Relaxed structures from a DFT study of these cases:
- solid Ta(NEt2)5; molecular crystal, 3 formula units per primitive cell, hypothetical packing copied from the Nb analogue
- gaseous Ta(NEt2)5; 3 formula units per primitive cell, hypothetical packing copied from the Nb analogue

They can include metastable forms, forms that only their symmetry keeps from distorting, and reference structures, such as a clean host or a free molecule. Many lattices were held, and may come from another functional.

The crystal (60 C, 150 H, 15 N and 3 Ta atoms), relaxed in rev-vdW-DF2 with the lattice free:
228
Lattice="9.1812 -0.0125 -0.0274 4.1296 9.1095 -0.0156 2.2737 2.115 21.9854" pbc="T T T"
H 3.77 0.525 0.125
C 4.715 1.09 0.189
C 9.553 3.454 0.152
H 5.988 3.558 0.186
H 7.901 7.42 0.239
H 2.462 2.847 0.259
H 12.289 6.896 0.402
N 8.967 2.172 0.54
H 10.786 7.793 0.736
H 9.579 4.101 1.041
H 5.089 7.753 1.022
H 1.377 0.36 1.175
C 11.527 7.102 1.171
C 6.162 3.562 1.283
H 7.144 4.053 1.414
H 11.016 6.152 1.398
C 5.088 1.361 1.649
H 5.148 5.455 1.587
C 5.124 8.607 1.729
N 6.271 2.198 1.801
H 4.076 4.051 1.77
C 5.095 4.421 1.967
H 5.281 0.403 2.166
H 4.213 1.811 2.167
N 12.945 8.91 2.161
Ta 8.118 1.669 2.392
C 12.151 7.702 2.435
H 1.87 2.361 2.453
H 8.575 5.672 2.519
H 7.08 8.001 2.473
H 11.053 4.103 2.632
C 6.091 8.282 2.872
H 3.609 6.952 2.954
C 10.731 3.153 3.111
H 5.248 4.447 3.059
N 9.278 3.085 3.22
H 11.355 7.964 3.151
H 5.73 7.442 3.489
H 6.225 9.156 3.532
C 8.887 5.548 3.57
H 9.948 5.836 3.647
H 5.449 2.118 4.044
H 7.564 3.913 4.079
C 8.651 4.113 4.053
N 7.27 1.132 4.231
H 8.308 6.253 4.186
H 3.371 3.003 4.312
H 9.051 8.758 4.342
C 2.281 3.026 4.473
H 13.189 9.273 4.704
C 5.975 1.511 4.795
H 1.982 2.097 4.99
H 2.064 3.874 5.139
H 8.987 4.025 5.108
C 9.22 9.438 5.194
C 12.234 9.528 5.192
H 5.472 5.646 5.26
H 3.868 6.414 5.327
H 11.772 8.555 5.475
H 4.108 0.685 5.564
H 6.11 2.177 5.677
C 4.601 5.831 5.911
H 9.669 8.847 6.009
H 4.151 4.857 6.158
H 8.829 2.188 6.262
H 7.545 7.168 6.284
C 8.41 1.197 6.494
H 6.884 4.763 6.641
H 8.952 6.174 6.716
H 5.476 7.546 6.89
H 7.511 1.346 7.115
C 7.99 6.564 7.09
H 13.274 9.752 7.087
C 4.981 6.594 7.187
H 4.111 2.965 7.269
H 1.854 3.129 7.285
H 11.1 4.89 7.449
C 7.074 5.413 7.524
H 4.054 6.888 7.706
C 10.816 3.946 7.945
H 8.202 7.241 7.935
H 9.727 3.953 8.114
N 5.814 5.838 8.133
H 8.917 9.826 8.123
C 4.452 2.855 8.321
H 5.539 3.054 8.295
H 7.599 4.776 8.25
H 3.156 1.125 8.708
C 4.219 1.411 8.777
H 11.003 6.976 8.901
H 11.531 8.68 8.96
N 3.83 3.865 9.179
H 5.92 8.108 9.24
C 2.378 3.795 9.298
H 7.862 2.417 9.4
H 13.671 9.124 9.441
C 11.171 7.836 9.571
H 4.546 1.266 9.82
H 2.061 2.834 9.76
H 11.244 4.573 9.974
Ta 4.999 5.288 9.985
H 7.819 6.502 10.018
H 10.198 8.129 10.003
C 5.125 8.37 9.957
H 8.895 5.103 10.077
N 4.326 7.165 10.224
C 8.051 2.522 10.481
N 6.852 4.734 10.538
H 9.068 2.924 10.615
C 8.036 5.583 10.591
C 12.159 7.473 10.686
H 8.034 1.518 10.935
H 6.252 9.924 10.995
H 6.014 2.897 11.077
C 6.992 3.408 11.141
H 11.776 6.605 11.245
C 5.752 8.968 11.223
H 3.521 2.885 11.359
H 12.22 8.312 11.41
H 6.503 8.283 11.65
N 4.178 4.8 11.852
C 8.454 5.966 12.01
H 9.364 6.589 11.99
H 4.994 9.166 11.998
C 3.578 3.527 12.25
H 7.202 3.488 12.231
H 10.681 4.177 12.201
H 7.651 6.535 12.504
H 10.655 9.458 12.548
H 8.966 10.012 12.547
H 8.672 5.081 12.63
H 4.858 6.608 12.663
C 11.371 3.625 12.859
H 10.951 2.621 13.032
H 4.24 2.992 12.961
C 4.371 5.683 13.01
C 9.741 9.524 13.161
H 12.572 5.987 13.408
H 9.407 8.499 13.381
H 8.389 1.949 13.67
H 11.399 4.144 13.831
H 6.209 4.79 13.792
H 12.03 8.613 14.035
C 5.206 5.081 14.146
H 6.263 2.195 14.214
H 6.994 7.459 14.242
H 13.971 10.185 14.185
C 8.836 1.396 14.514
H 9.114 6.79 14.516
C 9.97 10.31 14.459
H 4.731 4.188 14.579
H 7.095 9.162 14.75
C 12.124 9.293 14.912
H 8.992 10.518 14.924
H 5.326 5.815 14.958
C 6.728 8.165 15.043
H 5.629 8.198 15.101
H 8.95 2.101 15.355
H 9.633 4.519 15.365
N 10.81 9.629 15.453
C 9.403 6.667 15.579
H 10.497 6.825 15.601
H 12.663 8.715 15.676
H 8.018 5 15.928
C 9.093 5.23 16.012
H 2.64 1.772 16.172
H 3.194 3.463 16.292
C 7.322 7.739 16.389
N 8.779 7.701 16.406
H 6.724 2.791 16.539
H 12.73 6.319 16.558
H 6.895 6.754 16.678
H 5.311 3.835 16.784
C 2.81 2.607 16.871
H 9.403 5.049 17.055
H 6.997 8.448 17.172
H 11.014 2.892 17.262
C 5.935 3.056 17.261
Ta 9.934 9.095 17.276
N 5.119 1.858 17.517
C 12.918 6.333 17.645
H 13.833 8.939 17.575
H 12.776 10.354 17.578
H 4.76 6.719 17.841
N 11.768 8.559 17.896
C 3.769 2.195 17.993
H 3.702 5.307 18.041
C 12.951 9.386 18.083
H 10.88 6.7 18.24
H 7.109 4.566 18.309
C 11.869 7.179 18.371
C 6.572 3.629 18.531
H 8.374 6.676 18.525
H 7.488 10.43 18.506
H 3.832 3.014 18.74
H 7.293 2.917 18.965
N 9.034 8.566 19.097
H 5.814 3.853 19.3
H 10.064 3.245 19.436
C 8.421 7.284 19.441
H 6.34 7.935 19.386
H 12.058 7.149 19.465
C 13.298 9.629 19.554
H 14.252 10.173 19.647
H 10.769 4.846 19.728
H 9.711 10.35 19.955
H 9.069 6.718 20.144
C 7.019 7.377 20.051
H 13.411 8.682 20.104
H 12.508 10.215 20.051
C 10.247 4.005 20.212
H 6.599 6.368 20.199
C 9.205 9.424 20.277
H 9.271 4.37 20.568
H 4.061 4.964 20.597
H 8.218 9.745 20.681
H 2.865 3.086 20.988
H 7.019 7.882 21.032
H 10.998 8.457 21.067
C 11.061 3.403 21.365
H 11.171 6.093 21.411
H 4.46 6.504 21.391
C 10.012 8.798 21.421
H 6.846 4.141 21.613
C 4.052 5.494 21.564
H 10.558 2.486 21.71
H 7.779 2.626 21.669
H 9.495 7.935 21.868

A free molecule (20 C, 50 H, 5 N and 1 Ta atoms), relaxed in rev-vdW-DF2:
76
pbc="F F F"
H -2.728 3.315 -0.308
H -3.395 3.247 1.341
H -2.327 4.587 0.876
H -1.44 0.522 3.664
H -3.204 0.266 3.715
H -2.553 1.907 3.527
H 3.49 -3.874 -0.183
H 2.695 -3.676 -1.759
H 1.711 -3.939 -0.298
H 2.67 0.231 -2.931
H 2.249 -0.851 -4.284
H 3.382 -1.398 -3.032
H 1.998 4.04 -0.173
H 3.539 3.288 0.29
H 2.057 2.926 1.216
H -0.2 3.189 -3.82
H 1.476 2.794 -3.389
H 0.3 1.482 -3.64
H 3.052 -0.946 3.183
H 3.078 0.767 3.655
H 3.229 0.313 1.936
H -0.126 -1.967 4.193
H -0.404 -3.559 3.459
H -1.411 -2.163 2.977
H -1.841 0.578 -3.261
H -3.618 0.426 -3.322
H -2.595 -1.016 -3.511
H -2.124 -3.007 0.897
H -2.549 -4.205 -0.354
H -3.541 -2.745 -0.147
H -0.38 3.096 0.67
H -1.084 2.937 2.275
H -2.415 -0.431 1.514
H -3.416 1.01 1.346
H 2.594 -1.739 0.65
H 3.478 -1.469 -0.848
H 0.363 -0.827 -2.738
H 1.111 -2.423 -2.72
H 2.668 2.109 -1.7
H 2.673 1.023 -0.314
H 0.143 3.596 -1.395
H -1.045 2.32 -1.661
H 0.737 -0.022 3.73
H 0.924 1.181 2.458
H 0.336 -2.755 1.238
H 1.608 -2.523 2.439
H -2.811 0.721 -0.961
H -3.647 -0.825 -1.188
H -1.969 -2.617 -2.161
H -0.588 -2.804 -1.066
N -1.335 1.276 0.975
N 1.368 -1.256 -0.955
N 0.763 1.617 -0.908
N 0.638 -0.758 1.743
N -1.549 -0.949 -0.924
C -2.501 3.506 0.753
C -2.4 0.854 3.243
C 2.612 -3.438 -0.687
C 2.466 -0.814 -3.204
C 2.455 3.113 0.206
C 0.427 2.498 -3.234
C 2.727 0.063 2.884
C -0.393 -2.477 3.255
C -2.692 -0.06 -2.974
C -2.509 -3.127 -0.127
C -1.263 2.717 1.2
C -2.435 0.651 1.723
C 2.554 -1.926 -0.43
C 1.27 -1.365 -2.418
C 2.18 1.923 -0.721
C 0.029 2.551 -1.755
C 1.204 0.151 2.739
C 0.602 -2.165 2.131
C -2.734 -0.258 -1.456
C -1.61 -2.404 -1.134
Ta -0.024 -0.015 -0.014
